Relaxed surfaces of Mg2CaNiGe3 (C2/m)

Miller indices refer to the conventional cell with roughly a = 10.1 Å, b = 4.1 Å, c = 13.2 Å, beta = 110.7°. A slab's termination, or an adsorbate's site, needn't be the most stable one. Unless it was free, the lattice is the bulk crystal's, which may come from another functional.

A (20-1) slab (6 Ca, 18 Ge, 12 Mg and 6 Ni atoms), relaxed in r2SCAN:
42
Lattice="4.2046 0 0 2.1023 12.3691 0 0 0 28.538" pbc="T T F"
Ca 2.102 11.36 7.504
Mg 2.102 7.58 7.939
Ge 4.205 5.701 8.032
Mg 4.205 3.025 8.189
Ge 4.205 9.304 8.226
Ge 2.102 1.093 8.259
Ni 2.102 5.034 8.877
Ni 4.205 7.403 9.822
Ge 4.205 11.339 9.768
Ge 2.102 3.004 10.1
Mg 2.102 9.423 10.423
Ca 4.205 0.932 10.607
Ge 2.102 6.675 10.647
Mg 4.205 4.704 10.91
Mg 4.205 7.462 12.652
Ca 4.205 11.142 12.743
Ge 2.102 5.482 12.923
Mg 2.102 2.745 13.034
Ge 2.102 9.109 13.391
Ge 4.205 0.831 13.548
Ni 4.205 4.832 13.815
Ni 2.102 7.098 14.723
Ge 2.102 11.1 14.99
Ge 4.205 2.821 15.147
Mg 4.205 9.185 15.504
Ge 4.205 6.449 15.615
Ca 2.102 0.788 15.795
Mg 2.102 4.468 15.886
Mg 2.102 7.226 17.628
Ge 4.205 5.256 17.891
Ca 2.102 10.999 17.931
Mg 4.205 2.507 18.115
Ge 4.205 8.927 18.438
Ni 2.102 4.528 18.716
Ge 2.102 0.591 18.77
Ni 4.205 6.897 19.661
Ge 2.102 2.626 20.312
Mg 2.102 8.906 20.349
Ge 4.205 10.838 20.279
Ge 2.102 6.229 20.506
Mg 4.205 4.351 20.599
Ca 4.205 0.571 21.034

A (001) slab (2 Ca, 6 Ge, 4 Mg and 2 Ni atoms), relaxed in r2SCAN:
14
Lattice="4.2046 0 0 2.1023 5.0918 0 0 0 25.2946" pbc="T T F"
Ca 2.102 3.789 7.394
Ge 2.102 0.829 7.525
Mg 4.205 1.543 9.296
Ge 4.205 4.478 9.557
Mg 2.102 3.657 11.198
Ni 2.102 0.641 11.621
Ge 4.205 1.624 12.07
Ge 4.205 4 13.225
Ni 2.102 4.984 13.673
Mg 2.102 1.967 14.097
Ge 4.205 1.147 15.738
Mg 4.205 4.081 15.999
Ge 2.102 4.795 17.769
Ca 2.102 1.835 17.901

A (10-1) slab (6 Ca, 18 Ge, 12 Mg and 6 Ni atoms), relaxed in r2SCAN:
42
Lattice="4.2046 0 0 0 13.5773 0 0 0 28.2322" pbc="T T F"
Ge 0 8.785 7.611
Ca 2.102 11.073 7.555
Mg 0 3.904 8.543
Ge 2.102 5.636 8.517
Ni 0 6.599 8.468
Ge 0 12.831 9.008
Mg 2.102 8.197 9.444
Mg 2.102 1.094 9.631
Ge 0 10.303 9.658
Ge 2.102 3.735 10.394
Ni 0 2.731 10.969
Mg 0 5.652 10.966
Ca 2.102 11.822 11.154
Ge 0 0.368 11.405
Ge 2.102 6.846 12.217
Ca 0 8.975 12.303
Ni 2.102 4.482 12.724
Mg 2.102 1.633 12.79
Ge 0 3.539 13.268
Ge 2.102 10.594 13.824
Mg 0 12.592 14.023
Mg 0 6.126 14.209
Ge 2.102 8.124 14.409
Ge 0 1.602 14.964
Mg 2.102 3.508 15.442
Ni 2.102 0.659 15.508
Ca 0 9.742 15.929
Ge 2.102 11.872 16.015
Ge 0 4.772 16.827
Ca 2.102 6.895 17.079
Ni 0 2.409 17.263
Mg 0 13.066 17.266
Ge 2.102 1.406 17.838
Mg 2.102 4.046 18.601
Ge 0 8.415 18.574
Mg 2.102 10.521 18.789
Ge 0 5.887 19.224
Mg 0 1.236 19.689
Ge 2.102 13.081 19.715
Ni 0 12.119 19.765
Ge 0 9.932 20.621
Ca 2.102 7.644 20.678
